Relaxed surfaces of KTe2Zr6 (I4/mmm)

Miller indices refer to the conventional cell with roughly a = 3.7 Å, c = 31.7 Å. A slab's termination, or an adsorbate's site, needn't be the most stable one. Unless it was free, the lattice is the bulk crystal's, which may come from another functional.

A (001) slab (2 K, 4 Te and 12 Zr atoms), relaxed in r2SCAN+rVV10 with the first 8 atoms held:
18
Lattice="5.3541 0 0 0 5.3541 0 0 0 31.3489" pbc="T T F"
Zr 2.677 0 13.322
Zr 0 2.677 13.322
Zr 0 0 14.912
Zr 2.677 2.677 14.912
Zr 2.677 0 16.437
Zr 0 2.677 16.437
Zr 0 0 18.027
Zr 2.677 2.677 18.027
K 0 0 7.846
Te 2.677 0 10.196
Te 0 2.677 10.194
Zr 2.677 2.677 11.518
Zr 0 0 11.577
Zr 2.677 0 19.831
Zr 0 2.677 19.772
Te 0 0 21.155
Te 2.677 2.677 21.153
K 0 2.677 23.503

A (114) slab (5 K, 10 Te and 30 Zr atoms), relaxed in r2SCAN+rVV10 with the first 19 atoms held:
45
Lattice="5.3541 0 0 2.677 16.672 0 0 0 29.223" pbc="T T F"
K 2.677 13.233 12.076
Zr 5.354 5.619 12.321
Zr 2.677 7.125 12.832
Te 5.354 15.516 12.85
Zr 5.354 0.154 13.295
Zr 5.354 8.781 13.393
Te 2.677 10.09 13.837
Zr 2.677 1.81 13.856
Zr 5.354 3.316 14.367
K 5.354 12.373 14.611
Zr 2.677 4.759 14.856
Zr 5.354 6.265 15.367
Te 2.677 14.657 15.386
Zr 5.354 15.966 15.83
Zr 2.677 7.921 15.928
Zr 5.354 0.95 16.391
Te 5.354 9.231 16.373
Zr 2.677 2.456 16.902
K 2.677 11.514 17.147
Te 2.677 1.037 7.54
Zr 5.354 1.923 8.433
K 5.354 14.32 8.852
Zr 2.677 3.602 9.029
Zr 5.354 4.952 9.25
Zr 2.677 6.538 9.92
Te 2.677 16.315 10.288
Zr 5.354 7.913 10.403
Zr 2.677 0.982 10.709
Te 5.354 10.932 10.849
Zr 2.677 9.447 10.953
Zr 5.354 2.644 11.328
Zr 2.677 4.181 11.953
Zr 5.354 3.894 17.27
Zr 2.677 5.431 17.895
Zr 2.677 15.3 18.27
Te 5.354 13.815 18.374
Zr 5.354 7.092 18.514
Zr 2.677 0.162 18.82
Te 2.677 8.431 18.935
Zr 5.354 1.537 19.303
Zr 2.677 3.122 19.973
Zr 5.354 4.473 20.194
K 5.354 10.427 20.371
Zr 2.677 6.152 20.79
Te 5.354 7.038 21.683

A (114) slab (7 K, 14 Te and 42 Zr atoms), relaxed in r2SCAN+rVV10 with the first 19 atoms held:
63
Lattice="5.3541 0 0 2.677 16.672 0 0 0 34.2935" pbc="T T F"
K 5.354 12.373 14.611
Zr 2.677 4.759 14.856
Zr 5.354 6.265 15.367
Te 2.677 14.657 15.386
Zr 5.354 15.966 15.83
Zr 2.677 7.921 15.928
Zr 5.354 0.95 16.391
Te 5.354 9.231 16.373
Zr 2.677 2.456 16.902
K 2.677 11.514 17.147
Zr 5.354 3.899 17.391
Zr 2.677 5.405 17.902
Te 5.354 13.797 17.921
Zr 2.677 15.107 18.365
Zr 5.354 7.061 18.464
Zr 2.677 0.091 18.927
Te 2.677 8.371 18.908
Zr 5.354 1.596 19.437
K 5.354 10.654 19.682
Te 2.677 0.933 7.485
Zr 5.354 1.802 8.389
K 5.354 14.242 8.775
Zr 2.677 3.489 9.004
Zr 5.354 4.778 9.155
Zr 2.677 6.327 10.073
Te 2.677 16.207 10.259
Zr 2.677 0.876 10.674
Zr 5.354 7.835 10.672
Te 5.354 10.871 10.839
Zr 2.677 9.397 10.96
Zr 5.354 2.505 11.302
K 2.677 13.121 11.945
Zr 2.677 3.912 11.97
Zr 5.354 5.436 12.195
Te 5.354 15.453 12.84
Zr 2.677 7.121 12.852
Zr 5.354 0.062 13.258
Zr 5.354 8.888 13.405
Te 2.677 10.136 13.831
Zr 2.677 1.732 13.898
Zr 5.354 3.331 14.33
Zr 2.677 3.024 19.963
Zr 5.354 4.623 20.395
Te 2.677 12.892 20.463
Zr 5.354 14.139 20.889
Zr 2.677 6.294 21.036
Zr 2.677 15.907 21.442
Te 5.354 7.574 21.453
Zr 2.677 0.92 22.099
Zr 5.354 2.443 22.323
K 2.677 9.906 22.349
Zr 2.677 3.851 22.991
Zr 2.677 13.631 23.333
Te 5.354 12.157 23.455
Zr 5.354 5.48 23.619
Zr 5.354 15.192 23.622
Te 2.677 6.821 24.034
Zr 5.354 0.028 24.22
Zr 2.677 1.578 25.138
Zr 5.354 2.867 25.29
K 5.354 8.785 25.518
Zr 2.677 4.554 25.904
Te 5.354 5.422 26.809

A (103) slab (3 K, 6 Te and 18 Zr atoms), relaxed in r2SCAN+rVV10 with the first 9 atoms held:
27
Lattice="3.7859 0 0 -1.893 16.7791 0 0 0 27.242" pbc="T T F"
Zr 1.893 10.647 12.337
Zr 0 5.43 12.472
Te 1.893 0.347 12.656
Zr 0 8.36 13.526
K 1.893 14.216 13.621
Zr 1.893 3.293 13.716
Te 0 11.307 14.586
Zr 1.893 6.224 14.77
Zr 0 1.007 14.905
Zr 0 3.71 8.181
Te 1.893 1.603 9.042
Zr 0 6.631 9.099
K 1.893 15.338 9.883
Zr 0 9.592 10.202
Zr 1.893 4.546 10.253
Te 0 12.478 10.877
Zr 0 2.19 11.317
Zr 1.893 7.487 11.264
Zr 1.893 9.464 15.925
Zr 0 4.167 15.978
Te 0 15.955 16.365
Zr 1.893 2.061 17.04
Zr 0 7.108 16.989
K 1.893 13.095 17.359
Zr 1.893 5.023 18.143
Te 0 10.051 18.2
Zr 1.893 7.944 19.061

A (219) slab (7 K, 14 Te and 42 Zr atoms), relaxed in r2SCAN+rVV10 with the first 27 atoms held:
63
Lattice="8.4655 0 0 -2.5397 17.5311 0 0 0 27.516" pbc="T T F"
Te 5.926 9.162 11.948
Zr 0 10.775 12.109
Zr 2.54 12.718 12.112
K 3.386 6.622 12.233
Zr 5.079 14.518 12.183
Zr -0.847 16.258 12.283
Zr 4.233 0.527 12.355
Zr 6.772 2.47 12.357
Te 0.847 4.083 12.518
Te 2.54 9.897 13.473
Zr 5.079 11.511 13.634
Zr -0.847 13.454 13.637
Zr 1.693 15.253 13.708
K 0 7.358 13.758
Zr 4.233 16.994 13.808
Zr 0.847 1.263 13.879
Zr 3.386 3.206 13.882
Te 5.926 4.819 14.043
Te -0.847 10.633 14.998
Zr 1.693 12.247 15.159
Zr 4.233 14.189 15.161
Zr -1.693 15.989 15.233
Zr 3.386 0.199 15.333
K 5.079 8.094 15.283
Zr 5.926 1.999 15.404
Zr 0 3.942 15.407
Te 2.54 5.555 15.568
Te 2.718 1.514 7.778
Zr 0.042 0.201 8.049
Zr 3.574 15.989 8.273
K 1.983 4.946 8.627
Zr 6.093 14.789 9.155
Zr 5.204 0.98 9.346
Te 7.665 2.644 9.433
Zr 3.401 13.254 9.428
Zr 0.028 16.53 9.369
Te 1.127 8.36 10.135
K 6.938 6.058 10.473
Zr 3.238 10.232 10.727
Zr 5.801 12.038 10.673
Zr 0.014 13.664 10.704
Zr 1.741 1.767 10.766
Zr 2.472 15.644 10.916
Zr 5.158 17.349 10.862
Te 4.247 3.357 10.961
Te 4.219 11.36 16.555
Zr 3.454 16.604 16.6
Zr 0.768 14.899 16.654
Zr -0.014 1.052 16.812
Zr 2.664 2.679 16.843
Zr 5.227 4.485 16.789
Zr -1.741 12.949 16.75
K 1.528 8.659 17.043
Te 7.338 6.357 17.38
Zr 5.064 1.462 18.088
Te 0.8 12.073 18.083
Zr 5.898 15.718 18.147
Zr 3.262 13.737 18.17
Zr -0.167 17.458 18.361
K 6.483 9.771 18.889
Zr 2.352 16.258 19.243
Zr -0.042 14.516 19.467
Te 5.748 13.202 19.738

A (213) slab (7 K, 14 Te and 42 Zr atoms), relaxed in r2SCAN+rVV10 with the first 25 atoms held:
63
Lattice="8.4655 0 0 -0.8466 15.9919 0 0 0 27.728" pbc="T T F"
Zr 0.847 9.488 11.653
Te 3.386 14.284 11.739
Zr 0.847 6.413 12.148
K 6.772 0.807 12.192
Zr 3.386 11.192 12.237
Te 0.847 3.321 12.645
Zr 3.386 8.117 12.731
Zr 5.926 13.053 12.795
Zr 3.386 4.821 13.262
Zr 5.926 9.757 13.325
Te 0 14.553 13.411
Zr 5.926 6.682 13.82
K 3.386 1.076 13.864
Zr 0 11.461 13.908
Te 5.926 3.59 14.317
Zr 0 8.386 14.403
Zr 2.54 13.322 14.466
Zr 0 5.09 14.933
Zr 2.54 10.026 14.997
Te 5.079 14.822 15.083
K 0 1.344 15.536
Zr 2.54 6.951 15.491
Zr 5.079 11.73 15.58
Te 2.54 3.859 15.989
Zr 5.079 8.655 16.075
Te 1.915 13.449 8.125
Zr 7.74 12.01 8.242
K 5.487 0.461 8.373
Zr 7.656 8.983 8.71
Te 7.868 3 8.925
Zr 1.745 10.556 8.972
Zr 7.639 5.929 9.143
Zr 1.795 7.49 9.413
Zr 4.291 12.429 9.58
K 1.707 0.513 10.025
Zr 4.325 9.319 9.987
Zr 1.678 4.466 10.088
Te 6.747 14.063 10.053
Zr 4.34 6.187 10.514
Zr 6.869 10.967 10.727
Te 4.238 3.103 10.756
Zr 0.889 12.85 11.073
Zr 6.733 7.844 11.239
Zr 6.796 4.464 11.539
Zr 7.595 13.679 16.189
Zr 7.659 10.299 16.489
Zr 5.036 5.292 16.655
Zr 7.522 7.176 17.001
Te 1.688 15.04 16.972
Zr 1.586 11.956 17.214
Zr 4.248 13.677 17.64
K 5.065 1.638 17.703
Te 7.644 4.08 17.675
Zr 1.601 8.823 17.741
Zr 1.635 5.714 18.148
Zr 4.131 10.653 18.316
Zr 6.752 12.214 18.585
Zr 4.181 7.587 18.756
Te 6.524 15.143 18.803
Zr 6.736 9.16 19.018
K 1.285 1.69 19.355
Zr 6.651 6.133 19.486
Te 4.011 4.693 19.603

A (111) slab (8 K, 16 Te and 48 Zr atoms), relaxed in r2SCAN+rVV10 with the first 27 atoms held:
72
Lattice="5.3541 0 0 -2.677 31.6911 0 0 0 26.0262" pbc="T T F"
Zr 0 25.716 11.109
Zr 2.677 27.459 11.257
Te 0 28.837 11.374
K 2.677 31.239 11.578
Te 2.677 1.95 11.781
Zr 0 3.328 11.898
Zr 2.677 5.07 12.046
Zr 0 6.655 12.18
Zr 2.677 8.173 12.309
Zr 0 9.758 12.443
Zr 2.677 11.5 12.591
Te 0 12.878 12.708
K 2.677 15.28 12.911
Te 0 17.682 13.115
Zr 2.677 19.06 13.232
Zr 0 20.803 13.379
Zr 2.677 22.387 13.514
Zr 0 23.906 13.643
Zr 2.677 25.49 13.777
Zr 0 27.233 13.925
Te 2.677 28.61 14.041
K 0 31.013 14.245
Te 0 1.724 14.449
Zr 2.677 3.102 14.565
Zr 0 4.844 14.713
Zr 2.677 6.428 14.848
Zr 0 7.947 14.976
Te 0 18.463 7.349
Zr 2.677 19.481 8.042
Zr 2.677 22.563 8.055
Zr 0 21.274 8.258
K 0 31.476 8.321
Te 2.677 28.827 8.379
Zr 0 24.278 8.587
Te 0 2.404 8.814
Zr 2.677 25.845 8.843
Zr 0 27.491 8.758
K 0 15.392 9.141
Zr 2.677 3.663 9.404
Zr 0 5.333 9.543
Zr 2.677 6.765 9.535
Te 2.677 12.845 9.643
Zr 0 8.518 9.671
Zr 2.677 9.855 9.839
Zr 0 11.547 10.1
Te 2.677 17.796 10.429
Zr 0 19.131 10.48
Zr 2.677 20.901 10.684
Zr 2.677 23.905 10.913
Zr 0 22.439 11.029
Zr 2.677 9.608 15.105
Zr 0 11.447 15.324
Te 2.677 12.752 15.399
K 0 15.184 15.653
Zr 0 18.994 15.744
Zr 2.677 20.598 15.851
Zr 0 22.093 16.078
Te 2.677 17.583 16.247
Zr 2.677 23.818 16.304
Zr 0 25.174 16.35
Zr 2.677 26.875 16.399
Te 0 28.112 17.035
Zr 0 3.04 17.065
Zr 2.677 4.74 17.305
Te 2.677 1.72 17.479
Zr 0 6.065 17.502
Zr 2.677 7.853 17.505
Zr 0 9.413 17.473
K 2.677 30.739 17.482
Zr 2.677 10.981 17.759
Te 0 12.318 18.38
K 2.677 14.707 18.618

A (110) slab (4 K, 8 Te and 24 Zr atoms), relaxed in r2SCAN+rVV10 with the first 18 atoms held:
36
Lattice="5.3541 0 0 -2.677 15.7889 0 0 0 23.5911" pbc="T T F"
K 2.677 0 10.457
Te 0 2.411 10.457
Zr 2.677 3.794 10.457
Zr 0 5.542 10.457
Zr 2.677 7.132 10.457
Zr 0 8.657 10.457
Zr 2.677 10.247 10.457
Zr 0 11.995 10.457
Te 2.677 13.378 10.457
K 0 0 13.134
Te 2.677 2.411 13.134
Zr 0 3.794 13.134
Zr 2.677 5.542 13.134
Zr 0 7.132 13.134
Zr 2.677 8.657 13.134
Zr 0 10.247 13.134
Zr 2.677 11.995 13.134
Te 0 13.378 13.134
K 0 0 7.197
Te 2.677 2.641 7.449
Te 0 13.148 7.449
Zr 0 7.009 7.816
Zr 2.677 8.78 7.816
Zr 2.677 5.622 7.901
Zr 0 10.167 7.901
Zr 0 3.931 7.952
Zr 2.677 11.858 7.952
Zr 2.677 3.931 15.639
Zr 0 11.858 15.639
Zr 0 5.622 15.69
Zr 2.677 10.167 15.69
Zr 2.677 7.009 15.775
Zr 0 8.78 15.775
Te 0 2.641 16.142
Te 2.677 13.148 16.142
K 2.677 0 16.394

A (105) slab (4 K, 8 Te and 24 Zr atoms), relaxed in r2SCAN+rVV10 with the first 14 atoms held:
36
Lattice="3.7859 0 0 -1.893 18.4085 0 0 0 29.3437" pbc="T T F"
Zr 1.893 0.612 12.628
Te 0 11.717 12.664
K 1.893 8.676 13.048
Te 0 5.635 13.432
Zr 1.893 16.74 13.468
Zr 1.893 3.475 14.345
Zr 0 14.403 14.274
Zr 1.893 11.93 14.999
Zr 0 1.002 15.069
Te 0 9.77 15.911
Zr 0 17.074 15.875
K 1.893 6.729 16.295
Te 0 3.688 16.679
Zr 1.893 14.793 16.715
Zr 0 18.188 8.084
Zr 1.893 15.888 8.64
Te 0 13.667 9.352
Zr 1.893 2.474 9.521
K 1.893 10.397 9.581
Te 0 7.466 10.096
Zr 0 0.232 10.334
Zr 0 16.311 11.05
Zr 1.893 5.45 11.098
Zr 1.893 13.809 11.709
Zr 0 2.983 11.803
Zr 0 12.422 17.541
Zr 1.893 1.596 17.634
Zr 1.893 9.955 18.245
Zr 1.893 17.502 18.294
Zr 0 15.173 19.01
Te 0 7.939 19.248
K 1.893 5.008 19.763
Zr 1.893 12.931 19.823
Te 0 1.738 19.992
Zr 0 17.926 20.704
Zr 1.893 15.625 21.259

A (316) slab (9 K, 18 Te and 54 Zr atoms), relaxed in r2SCAN+rVV10 with the first 33 atoms held:
81
Lattice="11.9721 0 0 -4.7888 16.1923 0 0 0 27.8857" pbc="T T F"
Zr 5.986 5.027 11.934
Zr 8.38 10.034 12.023
Te -1.197 14.904 12.143
Te 0 3.679 12.241
Zr 2.394 8.548 12.361
Zr 4.789 13.555 12.45
Zr 8.38 6.998 12.713
K 5.986 1.328 12.775
Zr -1.197 11.85 12.837
Zr 2.394 5.292 13.101
Zr 4.789 10.3 13.19
Te 7.183 15.169 13.31
Te 8.38 3.944 13.408
Zr -1.197 8.814 13.528
Zr 1.197 13.821 13.617
K 2.394 1.593 13.943
Zr 4.789 7.263 13.881
Zr 7.183 12.116 14.005
Zr -1.197 5.558 14.269
Zr 1.197 10.565 14.357
Te 3.592 15.435 14.478
Te 4.789 4.21 14.575
Zr 7.183 9.079 14.696
Zr -2.394 14.086 14.784
Zr 1.197 7.529 15.048
K 10.775 1.859 15.11
Zr 3.592 12.381 15.172
Zr 7.183 5.824 15.436
Zr -2.394 10.831 15.525
Te 0 15.7 15.645
Te 1.197 4.475 15.743
Zr 3.592 9.345 15.863
Zr 5.986 14.352 15.952
Zr 7.115 12.306 8.226
Te -2.207 13.847 8.436
K 5.241 0.734 8.93
Zr 7.112 9.294 8.902
Zr 3.853 12.533 9.236
Zr -2.44 10.998 9.41
Te 7.48 3.372 9.545
Zr 7.055 6.266 9.501
Te 6.02 14.442 9.83
Zr 3.702 9.522 9.878
Zr 9.595 7.937 10.047
K 1.303 0.908 10.108
Zr -0.05 12.931 10.237
Zr 3.725 6.455 10.574
Zr 6.058 11.358 10.683
Zr 0.058 9.841 10.791
Te 3.625 3.497 10.91
Zr 9.523 4.966 10.923
Te 2.354 14.573 10.865
Zr -3.539 13.367 11.245
K 9.482 1.093 11.375
Zr 5.999 8.289 11.422
Zr 0.045 6.782 11.573
Zr 2.447 11.565 11.687
Zr 9.525 7.814 16.198
Zr -0.045 12.597 16.313
K 7.279 2.094 16.511
Zr 5.974 11.089 16.464
Zr 3.539 6.012 16.641
Te 9.618 4.806 17.021
Zr 2.449 14.413 16.963
Te -3.625 15.882 16.976
Zr -0.058 9.538 17.095
Zr 5.914 8.021 17.203
Zr -3.725 12.924 17.312
Zr 0.05 6.448 17.648
K 3.486 2.279 17.778
Zr 2.377 11.442 17.839
Zr 8.27 9.856 18.007
Te 5.952 4.937 18.055
Te 4.492 16.007 18.34
Zr 4.917 13.113 18.385
Zr 2.44 8.381 18.475
Zr 8.119 6.846 18.649
K -0.452 2.452 18.956
Zr 4.86 10.085 18.984
Te 2.207 5.532 19.45
Zr 4.857 7.073 19.66

A (112) slab (8 K, 16 Te and 48 Zr atoms), relaxed in r2SCAN+rVV10 with the first 26 atoms held:
72
Lattice="10.7082 0 0 0 16.0143 0 0 0 26.1175" pbc="T T F"
Zr 0 5.017 11.346
Zr 5.354 5.017 11.346
Zr 2.677 6.585 11.612
Zr 8.031 6.585 11.612
Zr 0 8.087 11.866
Zr 5.354 8.087 11.866
Zr 2.677 9.655 12.132
Zr 8.031 9.655 12.132
Zr 0 11.379 12.425
Zr 5.354 11.379 12.425
Te 2.677 12.742 12.656
Te 8.031 12.742 12.656
K 0 15.119 13.059
K 5.354 15.119 13.059
Te 2.677 1.482 13.462
Te 8.031 1.482 13.462
Zr 0 2.845 13.693
Zr 5.354 2.845 13.693
Zr 2.677 4.569 13.985
Zr 8.031 4.569 13.985
Zr 0 6.137 14.251
Zr 5.354 6.137 14.251
Zr 2.677 7.64 14.506
Zr 8.031 7.64 14.506
Zr 0 9.207 14.772
Zr 5.354 9.207 14.772
K 0 0.289 7.257
Te 2.652 2.681 7.852
Te 8.056 2.681 7.852
Zr 5.354 3.801 8.57
Zr 0 3.868 8.614
Zr 2.688 5.514 8.843
Zr 8.021 5.514 8.843
Zr 0 6.921 8.991
Zr 5.354 6.885 8.972
Zr 2.673 8.634 9.301
Zr 8.035 8.634 9.301
Te 0 13.078 9.527
Zr 0 10.031 9.605
Zr 5.354 9.991 9.599
Te 5.354 12.989 9.618
Zr 2.67 11.645 9.926
Zr 8.039 11.645 9.926
K 2.852 15.537 9.979
K 7.856 15.537 9.979
Te 0 1.885 10.794
Te 5.354 1.922 10.814
Zr 2.671 3.232 10.98
Zr 8.038 3.232 10.98
Zr 2.684 10.992 15.138
Zr 8.025 10.992 15.138
Te 0 12.302 15.304
Te 5.354 12.339 15.324
K 2.502 14.701 16.139
K 8.206 14.701 16.139
Zr 2.685 2.579 16.192
Zr 8.024 2.579 16.192
Te 0 1.235 16.499
Zr 0 4.233 16.518
Zr 5.354 4.193 16.513
Te 5.354 1.146 16.59
Zr 2.681 5.59 16.816
Zr 8.027 5.59 16.816
Zr 0 7.34 17.145
Zr 5.354 7.303 17.127
Zr 2.667 8.71 17.274
Zr 8.042 8.71 17.274
Zr 0 10.423 17.548
Zr 5.354 10.357 17.503
Te 2.702 11.543 18.265
Te 8.006 11.543 18.265
K 5.354 13.935 18.861

A (112) slab (4 K, 8 Te and 24 Zr atoms), relaxed in r2SCAN+rVV10 with the first 15 atoms held:
36
Lattice="5.3541 0 0 0 16.0143 0 0 0 25.7145" pbc="T T F"
Zr 2.677 4.569 10.943
Zr 0 6.137 11.209
Zr 2.677 7.64 11.463
Zr 0 9.207 11.729
Zr 2.677 10.931 12.022
Te 0 12.295 12.253
K 2.677 14.672 12.656
Te 0 1.034 13.059
Zr 2.677 2.398 13.29
Zr 0 4.122 13.582
Zr 2.677 5.69 13.848
Zr 0 7.192 14.103
Zr 2.677 8.76 14.369
Zr 0 10.484 14.661
Te 2.677 11.847 14.892
Te 0 2.363 7.415
Zr 2.677 3.372 8.174
Zr 0 5.131 8.425
Zr 2.677 6.456 8.555
Zr 0 8.201 8.909
K 0 15.171 8.941
Zr 2.677 9.562 9.2
Te 2.677 12.561 9.226
Zr 0 11.213 9.529
Te 2.677 1.469 10.395
Zr 0 2.793 10.575
K 0 14.271 15.348
Zr 0 2.116 15.796
Zr 2.677 3.723 16.084
Te 2.677 0.664 16.158
Zr 0 5.137 16.413
Zr 2.677 6.857 16.708
Zr 0 8.263 16.877
Zr 2.677 9.901 17.095
Te 0 11.152 17.833
K 2.677 13.543 18.225
